Relaxed crystal structures

La2AlRhO6 (P21/c), relaxed in r2SCAN+rVV10:
{"group": "P2_1/n", "cell": {"a": 5.509, "b": 5.448, "c": 7.727, "beta": 89.79}, "sites": [["La", "4e", 0.5047, 0.5238, 0.2499], ["Al", "2c", 0, 0.5, 0], ["Rh", "2b", 0.5, 0, 0], ["O", "4e", 0.2126, 0.2306, 0.9624], ["O", "4e", 0.2662, 0.7148, 0.9624], ["O", "4e", 0.4303, 0.9932, 0.2597]]}

LaRh(BO3)2 (R-3), relaxed in r2SCAN+rVV10:
{"group": "R-3", "cell": {"a": 4.886, "c": 16.298}, "sites": [["La", "3a", 0, 0, 0], ["Rh", "3b", 0, 0, 0.5], ["B", "6c", 0, 0, 0.235], ["O", "18f", 0.2599, -0.0383, 0.2399]]}

Al3RhO6 (R-3), relaxed in r2SCAN:
{"group": "R-3", "cell": {"a": 4.864, "c": 26.485}, "sites": [["Rh", "6c", 0, 0, 0.0768], ["Al", "6c", 0, 0, 0.1758], ["Al", "6c", 0, 0, 0.324], ["Al", "6c", 0, 0, 0.4242], ["O", "18f", 0.6789, -0.0044, 0.127], ["O", "18f", 0.2851, 0.9791, 0.3743]]}
